Relaxed structures from a DFT study of the reaction Sn (adatom) + Sb (top layer) → Sn (top layer) + Sb (adatom) (an adatom's exchange into the top layer) on clean Si(001)-2×1, with its top layer of Sb

They can include metastable forms and reference structures, such as a clean host or a free molecule. Learned potentials proposed many of the starting structures, and made any amorphous part.

A slab (H32Sb16Si96Sn), relaxed in r2SCAN+rVV10 with the first 64 atoms held:
145
Lattice="15.3748 0 0 0 15.3748 0 0 0 25" pbc="T T F"
H 1.922 0.789 6
H 5.766 0.789 6
H 9.609 0.789 6
H 13.453 0.789 6
H 1.922 3.055 6
H 5.766 3.055 6
H 9.609 3.055 6
H 13.453 3.055 6
H 1.922 4.633 6
H 5.766 4.633 6
H 9.609 4.633 6
H 13.453 4.633 6
H 1.922 6.899 6
H 5.766 6.899 6
H 9.609 6.899 6
H 13.453 6.899 6
H 1.922 8.476 6
H 5.766 8.476 6
H 9.609 8.476 6
H 13.453 8.476 6
H 1.922 10.742 6
H 5.766 10.742 6
H 9.609 10.742 6
H 13.453 10.742 6
H 1.922 12.32 6
H 5.766 12.32 6
H 9.609 12.32 6
H 13.453 12.32 6
H 1.922 14.586 6
H 5.766 14.586 6
H 9.609 14.586 6
H 13.453 14.586 6
Si 1.922 1.922 6.968
Si 5.766 1.922 6.968
Si 9.609 1.922 6.968
Si 13.453 1.922 6.968
Si 1.922 5.766 6.968
Si 5.766 5.766 6.968
Si 9.609 5.766 6.968
Si 13.453 5.766 6.968
Si 1.922 9.609 6.968
Si 5.766 9.609 6.968
Si 9.609 9.609 6.968
Si 13.453 9.609 6.968
Si 1.922 13.453 6.968
Si 5.766 13.453 6.968
Si 9.609 13.453 6.968
Si 13.453 13.453 6.968
Si 0 1.922 8.327
Si 3.844 1.922 8.327
Si 7.687 1.922 8.327
Si 11.531 1.922 8.327
Si 0 5.766 8.327
Si 3.844 5.766 8.327
Si 7.687 5.766 8.327
Si 11.531 5.766 8.327
Si 0 9.609 8.327
Si 3.844 9.609 8.327
Si 7.687 9.609 8.327
Si 11.531 9.609 8.327
Si 0 13.453 8.327
Si 3.844 13.453 8.327
Si 7.687 13.453 8.327
Si 11.531 13.453 8.327
Si 3.862 0.005 9.672
Si 15.357 0.005 9.672
Si 3.872 3.844 9.684
Si 7.657 3.844 9.683
Si 11.561 3.844 9.684
Si 15.346 3.844 9.684
Si 3.864 7.683 9.675
Si 7.672 7.69 9.692
Si 11.547 7.69 9.692
Si 15.355 7.682 9.674
Si 3.87 11.531 9.683
Si 7.658 11.533 9.688
Si 11.561 11.533 9.688
Si 15.348 11.531 9.683
Si 7.674 15.369 9.693
Si 11.545 15.369 9.693
Si 1.922 3.845 10.97
Si 9.609 3.846 10.968
Si 1.922 7.691 10.97
Si 9.61 7.721 11.018
Si 1.922 11.53 10.972
Si 9.609 11.535 10.979
Si 9.61 15.324 11.026
Si 1.922 15.373 10.971
Si 5.754 0.017 11.082
Si 13.464 0.017 11.082
Si 5.766 3.847 11.117
Si 13.453 3.846 11.118
Si 5.757 7.674 11.088
Si 13.462 7.673 11.087
Si 5.762 11.53 11.113
Si 13.457 11.53 11.114
Si 1.922 1.922 12.288
Si 9.609 1.913 12.287
Si 1.922 5.768 12.289
Si 9.609 5.768 12.299
Si 1.922 9.61 12.297
Si 1.922 13.452 12.295
Si 9.609 9.662 12.358
Si 9.609 13.39 12.393
Si 5.757 1.92 12.506
Si 13.461 1.919 12.507
Si 5.762 5.77 12.511
Si 13.456 5.769 12.512
Si 5.754 9.579 12.48
Si 13.465 9.577 12.478
Si 5.735 13.488 12.468
Si 13.483 13.488 12.469
Si 0.112 1.92 13.745
Si 3.732 1.92 13.745
Si 7.793 1.931 13.733
Si 11.424 1.929 13.733
Si 0.111 5.77 13.744
Si 3.733 5.77 13.744
Si 7.792 5.772 13.748
Si 11.426 5.771 13.748
Si 0.1 9.611 13.738
Si 3.744 9.612 13.737
Si 3.738 13.45 13.741
Si 0.105 13.451 13.741
Si 7.739 9.617 13.755
Si 11.481 9.613 13.753
Si 7.704 13.435 13.765
Si 11.513 13.432 13.767
Sb 8.128 0.003 15.441
Sb 11.084 0 15.442
Sb 0.446 3.845 15.425
Sb 3.397 3.845 15.425
Sb 8.132 3.842 15.429
Sb 11.085 3.841 15.43
Sb 0.447 7.694 15.425
Sb 3.398 7.694 15.424
Sb 8.137 7.698 15.433
Sb 11.083 7.697 15.433
Sb 0.422 11.53 15.424
Sb 3.42 11.529 15.423
Sb 7.264 11.51 15.416
Sb 11.965 11.504 15.413
Sb 0.448 15.37 15.425
Sb 3.399 15.37 15.425
Sn 9.619 12.541 16.734

A slab (H32Sb16Si96Sn), relaxed in r2SCAN+rVV10 with the first 64 atoms held:
145
Lattice="15.3748 0 0 0 15.3748 0 0 0 25" pbc="T T F"
H 1.922 0.789 6
H 5.766 0.789 6
H 9.609 0.789 6
H 13.453 0.789 6
H 1.922 3.055 6
H 5.766 3.055 6
H 9.609 3.055 6
H 13.453 3.055 6
H 1.922 4.633 6
H 5.766 4.633 6
H 9.609 4.633 6
H 13.453 4.633 6
H 1.922 6.899 6
H 5.766 6.899 6
H 9.609 6.899 6
H 13.453 6.899 6
H 1.922 8.476 6
H 5.766 8.476 6
H 9.609 8.476 6
H 13.453 8.476 6
H 1.922 10.742 6
H 5.766 10.742 6
H 9.609 10.742 6
H 13.453 10.742 6
H 1.922 12.32 6
H 5.766 12.32 6
H 9.609 12.32 6
H 13.453 12.32 6
H 1.922 14.586 6
H 5.766 14.586 6
H 9.609 14.586 6
H 13.453 14.586 6
Si 1.922 1.922 6.968
Si 5.766 1.922 6.968
Si 9.609 1.922 6.968
Si 13.453 1.922 6.968
Si 1.922 5.766 6.968
Si 5.766 5.766 6.968
Si 9.609 5.766 6.968
Si 13.453 5.766 6.968
Si 1.922 9.609 6.968
Si 5.766 9.609 6.968
Si 9.609 9.609 6.968
Si 13.453 9.609 6.968
Si 1.922 13.453 6.968
Si 5.766 13.453 6.968
Si 9.609 13.453 6.968
Si 13.453 13.453 6.968
Si 0 1.922 8.327
Si 3.844 1.922 8.327
Si 7.687 1.922 8.327
Si 11.531 1.922 8.327
Si 0 5.766 8.327
Si 3.844 5.766 8.327
Si 7.687 5.766 8.327
Si 11.531 5.766 8.327
Si 0 9.609 8.327
Si 3.844 9.609 8.327
Si 7.687 9.609 8.327
Si 11.531 9.609 8.327
Si 0 13.453 8.327
Si 3.844 13.453 8.327
Si 7.687 13.453 8.327
Si 11.531 13.453 8.327
Si 3.873 0 9.685
Si 7.658 0 9.685
Si 11.559 0 9.685
Si 15.347 0 9.685
Si 3.853 3.839 9.674
Si 7.678 3.839 9.674
Si 11.544 3.847 9.693
Si 15.362 3.847 9.693
Si 3.872 7.687 9.682
Si 7.66 7.687 9.682
Si 11.557 7.689 9.687
Si 15.349 7.689 9.687
Si 3.855 11.536 9.672
Si 7.676 11.536 9.672
Si 11.546 11.527 9.692
Si 15.36 11.527 9.692
Si 1.923 0 10.972
Si 9.609 0.001 10.973
Si 5.765 3.798 11.046
Si 1.931 3.875 11.011
Si 9.6 3.875 11.011
Si 1.924 7.682 10.978
Si 9.607 7.683 10.978
Si 1.932 11.504 11.006
Si 9.599 11.504 11.006
Si 5.766 11.576 11.047
Si 5.766 0.002 11.118
Si 13.453 0 11.117
Si 13.453 3.831 11.096
Si 5.766 7.684 11.103
Si 13.453 7.689 11.112
Si 13.453 11.538 11.1
Si 1.925 1.926 12.295
Si 9.606 1.926 12.295
Si 1.958 9.567 12.346
Si 9.573 9.568 12.346
Si 1.925 13.449 12.296
Si 9.607 13.449 12.296
Si 5.765 5.69 12.413
Si 1.936 5.807 12.363
Si 9.596 5.807 12.363
Si 5.766 9.68 12.407
Si 5.766 1.925 12.507
Si 13.453 1.922 12.515
Si 13.453 5.743 12.478
Si 13.453 9.629 12.497
Si 5.766 13.453 12.503
Si 13.453 13.45 12.512
Si 0.11 1.924 13.746
Si 3.738 1.931 13.747
Si 7.793 1.931 13.746
Si 11.421 1.925 13.746
Si 3.835 5.771 13.742
Si 7.696 5.771 13.742
Si 3.842 9.596 13.744
Si 7.69 9.596 13.744
Si 3.741 13.445 13.745
Si 7.79 13.446 13.745
Si 0.108 13.457 13.746
Si 11.423 13.456 13.747
Si 0.061 5.759 13.755
Si 11.47 5.76 13.755
Si 0.095 9.608 13.757
Si 11.436 9.608 13.757
Sb 0.455 0.002 15.43
Sb 3.406 -0.001 15.426
Sb 8.125 0 15.425
Sb 11.077 0.002 15.43
Sb 0.451 3.843 15.434
Sb 11.079 3.844 15.434
Sb 3.4 3.86 15.428
Sb 8.13 3.861 15.427
Sb 0.452 7.667 15.413
Sb 4.273 7.682 15.422
Sb 7.259 7.682 15.421
Sb 11.08 7.668 15.413
Sb 0.474 11.536 15.434
Sb 3.428 11.512 15.424
Sb 8.103 11.512 15.424
Sb 11.057 11.536 15.436
Sn 13.453 8.889 16.475

A slab (H32Sb16Si96Sn), relaxed in r2SCAN+rVV10 with the first 64 atoms held:
145
Lattice="15.3748 0 0 0 15.3748 0 0 0 25" pbc="T T F"
H 1.922 0.789 6
H 5.766 0.789 6
H 9.609 0.789 6
H 13.453 0.789 6
H 1.922 3.055 6
H 5.766 3.055 6
H 9.609 3.055 6
H 13.453 3.055 6
H 1.922 4.633 6
H 5.766 4.633 6
H 9.609 4.633 6
H 13.453 4.633 6
H 1.922 6.899 6
H 5.766 6.899 6
H 9.609 6.899 6
H 13.453 6.899 6
H 1.922 8.476 6
H 5.766 8.476 6
H 9.609 8.476 6
H 13.453 8.476 6
H 1.922 10.742 6
H 5.766 10.742 6
H 9.609 10.742 6
H 13.453 10.742 6
H 1.922 12.32 6
H 5.766 12.32 6
H 9.609 12.32 6
H 13.453 12.32 6
H 1.922 14.586 6
H 5.766 14.586 6
H 9.609 14.586 6
H 13.453 14.586 6
Si 1.922 1.922 6.968
Si 5.766 1.922 6.968
Si 9.609 1.922 6.968
Si 13.453 1.922 6.968
Si 1.922 5.766 6.968
Si 5.766 5.766 6.968
Si 9.609 5.766 6.968
Si 13.453 5.766 6.968
Si 1.922 9.609 6.968
Si 5.766 9.609 6.968
Si 9.609 9.609 6.968
Si 13.453 9.609 6.968
Si 1.922 13.453 6.968
Si 5.766 13.453 6.968
Si 9.609 13.453 6.968
Si 13.453 13.453 6.968
Si 0 1.922 8.327
Si 3.844 1.922 8.327
Si 7.687 1.922 8.327
Si 11.531 1.922 8.327
Si 0 5.766 8.327
Si 3.844 5.766 8.327
Si 7.687 5.766 8.327
Si 11.531 5.766 8.327
Si 0 9.609 8.327
Si 3.844 9.609 8.327
Si 7.687 9.609 8.327
Si 11.531 9.609 8.327
Si 0 13.453 8.327
Si 3.844 13.453 8.327
Si 7.687 13.453 8.327
Si 11.531 13.453 8.327
Si 3.867 0.001 9.688
Si 7.664 0.001 9.688
Si 11.555 0.003 9.691
Si 15.35 0.003 9.691
Si 3.861 3.839 9.675
Si 7.67 3.839 9.675
Si 11.563 3.839 9.681
Si 15.343 3.839 9.681
Si 3.861 7.692 9.675
Si 7.671 7.692 9.675
Si 11.563 7.692 9.681
Si 15.343 7.692 9.681
Si 3.867 11.53 9.688
Si 7.664 11.53 9.687
Si 11.556 11.528 9.691
Si 15.351 11.528 9.691
Si 1.924 0.011 10.992
Si 9.606 0.012 10.993
Si 1.914 3.841 10.969
Si 9.617 3.841 10.969
Si 1.914 7.69 10.969
Si 9.617 7.689 10.97
Si 1.925 11.52 10.993
Si 9.607 11.52 10.991
Si 13.452 0.002 11.119
Si 5.766 3.829 11.074
Si 13.453 3.842 11.114
Si 5.766 7.702 11.074
Si 13.453 7.689 11.113
Si 5.766 11.538 11.11
Si 13.454 11.528 11.12
Si 5.765 15.367 11.109
Si 1.923 1.941 12.326
Si 9.608 1.942 12.327
Si 1.889 5.765 12.274
Si 9.641 5.765 12.276
Si 1.924 9.589 12.326
Si 9.608 9.591 12.325
Si 1.922 13.453 12.301
Si 9.61 13.453 12.3
Si 5.766 5.766 12.416
Si 5.766 1.918 12.495
Si 13.452 1.923 12.521
Si 13.453 5.766 12.503
Si 5.767 9.613 12.495
Si 13.453 9.607 12.522
Si 5.766 13.453 12.519
Si 13.453 13.453 12.516
Si 3.762 5.764 13.647
Si 7.768 5.767 13.651
Si 0.099 1.945 13.776
Si 3.765 1.916 13.76
Si 7.766 1.919 13.762
Si 11.432 1.946 13.776
Si 0.091 5.765 13.758
Si 11.44 5.764 13.758
Si 0.1 9.585 13.776
Si 3.765 9.613 13.761
Si 7.768 9.613 13.76
Si 11.431 9.586 13.776
Si 0.107 13.453 13.753
Si 3.735 13.453 13.754
Si 7.796 13.453 13.754
Si 11.424 13.453 13.753
Sb 0.445 0.003 15.437
Sb 3.397 0 15.446
Sb 8.135 0.001 15.445
Sb 11.085 0.003 15.437
Sb 3.497 3.917 15.378
Sb 8.024 3.919 15.383
Sb 3.504 7.612 15.38
Sb 8.033 7.615 15.383
Sb 0.446 11.528 15.437
Sb 3.397 11.53 15.445
Sb 8.134 11.53 15.445
Sb 11.086 11.528 15.437
Sb 0.401 3.867 15.466
Sb 11.129 3.867 15.467
Sb 0.409 7.663 15.466
Sb 11.122 7.663 15.465
Sn 5.753 5.751 16.715

A slab (H32Sb16Si96Sn), relaxed in r2SCAN+rVV10 with the first 64 atoms held:
145
Lattice="15.3748 0 0 0 15.3748 0 0 0 25" pbc="T T F"
H 1.922 0.789 6
H 5.766 0.789 6
H 9.609 0.789 6
H 13.453 0.789 6
H 1.922 3.055 6
H 5.766 3.055 6
H 9.609 3.055 6
H 13.453 3.055 6
H 1.922 4.633 6
H 5.766 4.633 6
H 9.609 4.633 6
H 13.453 4.633 6
H 1.922 6.899 6
H 5.766 6.899 6
H 9.609 6.899 6
H 13.453 6.899 6
H 1.922 8.476 6
H 5.766 8.476 6
H 9.609 8.476 6
H 13.453 8.476 6
H 1.922 10.742 6
H 5.766 10.742 6
H 9.609 10.742 6
H 13.453 10.742 6
H 1.922 12.32 6
H 5.766 12.32 6
H 9.609 12.32 6
H 13.453 12.32 6
H 1.922 14.586 6
H 5.766 14.586 6
H 9.609 14.586 6
H 13.453 14.586 6
Si 1.922 1.922 6.968
Si 5.766 1.922 6.968
Si 9.609 1.922 6.968
Si 13.453 1.922 6.968
Si 1.922 5.766 6.968
Si 5.766 5.766 6.968
Si 9.609 5.766 6.968
Si 13.453 5.766 6.968
Si 1.922 9.609 6.968
Si 5.766 9.609 6.968
Si 9.609 9.609 6.968
Si 13.453 9.609 6.968
Si 1.922 13.453 6.968
Si 5.766 13.453 6.968
Si 9.609 13.453 6.968
Si 13.453 13.453 6.968
Si 0 1.922 8.327
Si 3.844 1.922 8.327
Si 7.687 1.922 8.327
Si 11.531 1.922 8.327
Si 0 5.766 8.327
Si 3.844 5.766 8.327
Si 7.687 5.766 8.327
Si 11.531 5.766 8.327
Si 0 9.609 8.327
Si 3.844 9.609 8.327
Si 7.687 9.609 8.327
Si 11.531 9.609 8.327
Si 0 13.453 8.327
Si 3.844 13.453 8.327
Si 7.687 13.453 8.327
Si 11.531 13.453 8.327
Si 3.856 0.003 9.693
Si 7.675 0.003 9.693
Si 3.87 3.845 9.686
Si 7.662 3.845 9.686
Si 11.559 3.843 9.682
Si 15.347 3.843 9.682
Si 3.859 7.683 9.692
Si 7.673 7.683 9.692
Si 11.543 7.692 9.672
Si 15.363 7.692 9.672
Si 3.872 11.531 9.685
Si 7.66 11.531 9.685
Si 11.561 11.531 9.685
Si 15.346 11.531 9.686
Si 11.54 15.37 9.674
Si 15.365 15.37 9.674
Si 1.912 0.032 11.011
Si 9.619 0.031 11.012
Si 1.919 3.839 10.977
Si 9.611 3.839 10.978
Si 1.912 7.66 11.006
Si 9.619 7.66 11.006
Si 13.453 7.733 11.047
Si 1.921 11.532 10.973
Si 9.61 11.531 10.972
Si 13.452 15.329 11.045
Si 5.766 3.846 11.111
Si 13.453 3.841 11.104
Si 5.766 7.694 11.1
Si 5.765 11.531 11.116
Si 13.453 11.533 11.119
Si 5.765 15.362 11.097
Si 1.887 5.723 12.346
Si 9.644 5.723 12.346
Si 1.919 9.605 12.296
Si 9.612 9.605 12.296
Si 1.919 13.457 12.294
Si 9.612 13.457 12.295
Si 13.453 1.845 12.412
Si 1.909 1.965 12.363
Si 9.622 1.964 12.364
Si 13.453 5.838 12.408
Si 5.766 1.9 12.478
Si 5.766 5.784 12.494
Si 5.766 9.608 12.511
Si 13.453 9.609 12.505
Si 5.765 13.453 12.514
Si 13.453 13.456 12.507
Si 0.008 1.927 13.74
Si 11.523 1.927 13.741
Si 0.003 5.754 13.744
Si 11.528 5.753 13.744
Si 0.104 9.601 13.746
Si 3.737 9.614 13.746
Si 7.795 9.614 13.745
Si 11.427 9.601 13.746
Si 0.106 13.463 13.747
Si 3.734 13.456 13.746
Si 7.798 13.456 13.746
Si 11.425 13.462 13.747
Si 3.783 1.92 13.756
Si 7.748 1.919 13.756
Si 3.751 5.764 13.755
Si 7.78 5.764 13.755
Sb 0.444 0.017 15.427
Sb 3.393 0.001 15.433
Sb 8.138 0 15.433
Sb 11.087 0.017 15.428
Sb 3.391 3.828 15.413
Sb 8.141 3.827 15.414
Sb 11.964 3.839 15.421
Sb 14.942 3.839 15.42
Sb 0.423 7.668 15.426
Sb 3.377 7.692 15.433
Sb 8.155 7.692 15.432
Sb 11.109 7.667 15.426
Sb 0.437 11.531 15.427
Sb 3.389 11.534 15.43
Sb 8.142 11.533 15.43
Sb 11.093 11.531 15.427
Sn 5.767 5.028 16.503

A slab (H32Sb16Si96Sn), relaxed in r2SCAN+rVV10 with the first 64 atoms held:
145
Lattice="15.3748 0 0 0 15.3748 0 0 0 25" pbc="T T F"
H 1.922 0.789 6
H 5.766 0.789 6
H 9.609 0.789 6
H 13.453 0.789 6
H 1.922 3.055 6
H 5.766 3.055 6
H 9.609 3.055 6
H 13.453 3.055 6
H 1.922 4.633 6
H 5.766 4.633 6
H 9.609 4.633 6
H 13.453 4.633 6
H 1.922 6.899 6
H 5.766 6.899 6
H 9.609 6.899 6
H 13.453 6.899 6
H 1.922 8.476 6
H 5.766 8.476 6
H 9.609 8.476 6
H 13.453 8.476 6
H 1.922 10.742 6
H 5.766 10.742 6
H 9.609 10.742 6
H 13.453 10.742 6
H 1.922 12.32 6
H 5.766 12.32 6
H 9.609 12.32 6
H 13.453 12.32 6
H 1.922 14.586 6
H 5.766 14.586 6
H 9.609 14.586 6
H 13.453 14.586 6
Si 1.922 1.922 6.968
Si 5.766 1.922 6.968
Si 9.609 1.922 6.968
Si 13.453 1.922 6.968
Si 1.922 5.766 6.968
Si 5.766 5.766 6.968
Si 9.609 5.766 6.968
Si 13.453 5.766 6.968
Si 1.922 9.609 6.968
Si 5.766 9.609 6.968
Si 9.609 9.609 6.968
Si 13.453 9.609 6.968
Si 1.922 13.453 6.968
Si 5.766 13.453 6.968
Si 9.609 13.453 6.968
Si 13.453 13.453 6.968
Si 0 1.922 8.327
Si 3.844 1.922 8.327
Si 7.687 1.922 8.327
Si 11.531 1.922 8.327
Si 0 5.766 8.327
Si 3.844 5.766 8.327
Si 7.687 5.766 8.327
Si 11.531 5.766 8.327
Si 0 9.609 8.327
Si 3.844 9.609 8.327
Si 7.687 9.609 8.327
Si 11.531 9.609 8.327
Si 0 13.453 8.327
Si 3.844 13.453 8.327
Si 7.687 13.453 8.327
Si 11.531 13.453 8.327
Si 11.543 0.005 9.672
Si 15.363 0.005 9.672
Si 3.872 3.844 9.685
Si 7.66 3.844 9.685
Si 11.561 3.844 9.685
Si 15.346 3.844 9.685
Si 3.856 7.691 9.693
Si 7.675 7.691 9.693
Si 11.54 7.683 9.674
Si 15.366 7.683 9.675
Si 3.869 11.532 9.686
Si 7.662 11.532 9.686
Si 11.559 11.53 9.682
Si 15.347 11.53 9.682
Si 3.859 15.371 9.692
Si 7.673 15.37 9.692
Si 13.453 0.045 11.047
Si 1.921 3.844 10.973
Si 9.61 3.844 10.972
Si 13.452 7.642 11.046
Si 1.913 7.719 11.011
Si 9.618 7.719 11.012
Si 1.919 11.526 10.977
Si 9.612 11.526 10.978
Si 1.912 15.348 11.005
Si 9.619 15.347 11.005
Si 5.766 0.006 11.1
Si 5.765 3.844 11.116
Si 13.453 3.846 11.119
Si 5.765 7.674 11.096
Si 5.766 11.532 11.111
Si 13.453 11.528 11.104
Si 1.919 1.918 12.296
Si 9.612 1.918 12.296
Si 1.919 5.77 12.295
Si 9.612 5.77 12.295
Si 1.886 13.411 12.345
Si 9.645 13.411 12.345
Si 13.452 9.534 12.414
Si 1.908 9.652 12.363
Si 9.622 9.652 12.364
Si 13.453 13.525 12.409
Si 5.766 1.919 12.511
Si 13.453 1.921 12.504
Si 5.766 5.766 12.515
Si 13.453 5.769 12.507
Si 5.766 9.587 12.477
Si 5.766 13.471 12.495
Si 0.104 1.914 13.746
Si 3.736 1.926 13.746
Si 7.795 1.927 13.745
Si 11.427 1.913 13.746
Si 0.106 5.775 13.746
Si 3.733 5.769 13.746
Si 7.798 5.768 13.746
Si 11.425 5.775 13.747
Si 0.009 9.615 13.742
Si 11.522 9.615 13.743
Si 0.004 13.441 13.745
Si 11.527 13.44 13.745
Si 3.783 9.605 13.755
Si 7.748 9.605 13.756
Si 7.781 13.45 13.754
Si 3.75 13.451 13.754
Sb 3.375 0.004 15.432
Sb 8.155 0.004 15.431
Sb 0.438 3.844 15.426
Sb 3.39 3.846 15.431
Sb 8.143 3.846 15.43
Sb 11.094 3.843 15.426
Sb 0.443 7.704 15.428
Sb 3.391 7.688 15.433
Sb 8.138 7.688 15.433
Sb 11.087 7.704 15.428
Sb 3.394 11.515 15.413
Sb 8.137 11.514 15.414
Sb 11.96 11.527 15.423
Sb 14.947 11.526 15.422
Sb 0.421 15.356 15.426
Sb 11.109 15.355 15.426
Sn 5.765 12.729 16.499

A slab (H32Sb16Si96Sn), relaxed in r2SCAN+rVV10 with the first 64 atoms held:
145
Lattice="15.3748 0 0 0 15.3748 0 0 0 25" pbc="T T F"
H 1.922 0.789 6
H 5.766 0.789 6
H 9.609 0.789 6
H 13.453 0.789 6
H 1.922 3.055 6
H 5.766 3.055 6
H 9.609 3.055 6
H 13.453 3.055 6
H 1.922 4.633 6
H 5.766 4.633 6
H 9.609 4.633 6
H 13.453 4.633 6
H 1.922 6.899 6
H 5.766 6.899 6
H 9.609 6.899 6
H 13.453 6.899 6
H 1.922 8.476 6
H 5.766 8.476 6
H 9.609 8.476 6
H 13.453 8.476 6
H 1.922 10.742 6
H 5.766 10.742 6
H 9.609 10.742 6
H 13.453 10.742 6
H 1.922 12.32 6
H 5.766 12.32 6
H 9.609 12.32 6
H 13.453 12.32 6
H 1.922 14.586 6
H 5.766 14.586 6
H 9.609 14.586 6
H 13.453 14.586 6
Si 1.922 1.922 6.968
Si 5.766 1.922 6.968
Si 9.609 1.922 6.968
Si 13.453 1.922 6.968
Si 1.922 5.766 6.968
Si 5.766 5.766 6.968
Si 9.609 5.766 6.968
Si 13.453 5.766 6.968
Si 1.922 9.609 6.968
Si 5.766 9.609 6.968
Si 9.609 9.609 6.968
Si 13.453 9.609 6.968
Si 1.922 13.453 6.968
Si 5.766 13.453 6.968
Si 9.609 13.453 6.968
Si 13.453 13.453 6.968
Si 0 1.922 8.327
Si 3.844 1.922 8.327
Si 7.687 1.922 8.327
Si 11.531 1.922 8.327
Si 0 5.766 8.327
Si 3.844 5.766 8.327
Si 7.687 5.766 8.327
Si 11.531 5.766 8.327
Si 0 9.609 8.327
Si 3.844 9.609 8.327
Si 7.687 9.609 8.327
Si 11.531 9.609 8.327
Si 0 13.453 8.327
Si 3.844 13.453 8.327
Si 7.687 13.453 8.327
Si 11.531 13.453 8.327
Si 3.872 0 9.684
Si 7.657 0 9.684
Si 11.561 0 9.684
Si 15.346 0 9.684
Si 3.864 3.839 9.675
Si 7.671 3.847 9.692
Si 11.547 3.847 9.692
Si 15.354 3.839 9.674
Si 3.87 7.687 9.683
Si 7.658 7.689 9.688
Si 11.56 7.689 9.688
Si 15.349 7.687 9.683
Si 3.861 11.536 9.671
Si 7.674 11.526 9.693
Si 11.545 11.526 9.693
Si 15.357 11.536 9.671
Si 1.922 0.001 10.97
Si 9.609 0.002 10.968
Si 1.921 3.847 10.97
Si 9.609 3.877 11.019
Si 1.922 7.687 10.972
Si 9.609 7.691 10.979
Si 1.922 11.529 10.971
Si 9.609 11.481 11.025
Si 5.766 0.003 11.118
Si 13.453 0.003 11.118
Si 5.757 3.83 11.088
Si 13.462 3.83 11.088
Si 5.762 7.686 11.113
Si 13.457 7.686 11.113
Si 5.754 11.548 11.081
Si 13.464 11.548 11.081
Si 1.922 1.924 12.289
Si 9.609 1.924 12.299
Si 1.921 5.767 12.297
Si 1.922 9.608 12.295
Si 9.61 13.443 12.287
Si 1.922 13.453 12.288
Si 9.609 5.818 12.359
Si 9.61 9.547 12.393
Si 5.762 1.926 12.512
Si 13.456 1.926 12.512
Si 5.753 5.735 12.479
Si 13.465 5.735 12.48
Si 5.735 9.645 12.468
Si 13.483 9.645 12.467
Si 5.757 13.45 12.507
Si 13.462 13.45 12.507
Si 0.111 1.926 13.744
Si 3.733 1.926 13.744
Si 7.792 1.928 13.748
Si 11.426 1.927 13.748
Si 0.1 5.769 13.738
Si 3.743 5.768 13.737
Si 0.105 9.607 13.74
Si 3.738 9.606 13.741
Si 0.112 13.451 13.745
Si 3.732 13.451 13.745
Si 7.794 13.461 13.733
Si 11.425 13.46 13.733
Si 7.738 5.771 13.755
Si 11.48 5.771 13.755
Si 7.704 9.59 13.765
Si 11.515 9.589 13.765
Sb 0.446 0.002 15.425
Sb 3.397 0.002 15.425
Sb 0.446 3.85 15.425
Sb 3.397 3.85 15.425
Sb 8.136 3.853 15.433
Sb 11.082 3.853 15.433
Sb 0.422 7.687 15.424
Sb 3.421 7.686 15.424
Sb 7.257 7.665 15.414
Sb 11.958 7.664 15.415
Sb 0.447 11.527 15.425
Sb 3.397 11.527 15.426
Sb 8.133 11.531 15.441
Sb 11.089 11.531 15.441
Sb 8.133 15.372 15.429
Sb 11.085 15.372 15.429
Sn 9.607 8.703 16.734
